Relaxed surfaces of TeTh3 (P4/nmm)

Miller indices refer to the conventional cell with roughly a = 4.2 Å, c = 29.0 Å. A slab's termination, or an adsorbate's site, needn't be the most stable one. Unless it was free, the lattice is the bulk crystal's, which may come from another functional.

A (001) slab (4 Te and 12 Th atoms), relaxed in r2SCAN:
16
Lattice="4.1644 0 0 0 4.1644 0 0 0 42.774" pbc="T T F"
Te 3.123 3.123 7.768
Th 1.041 1.041 9.002
Th 3.123 3.123 11.22
Th 1.041 1.041 13.057
Th 3.123 3.123 15.046
Te 1.041 1.041 16.785
Th 3.123 3.123 18.481
Th 1.041 1.041 20.49
Th 3.123 3.123 22.284
Th 1.041 1.041 24.293
Te 3.123 3.123 25.989
Th 1.041 1.041 27.728
Th 3.123 3.123 29.717
Th 1.041 1.041 31.554
Th 3.123 3.123 33.772
Te 1.041 1.041 35.006
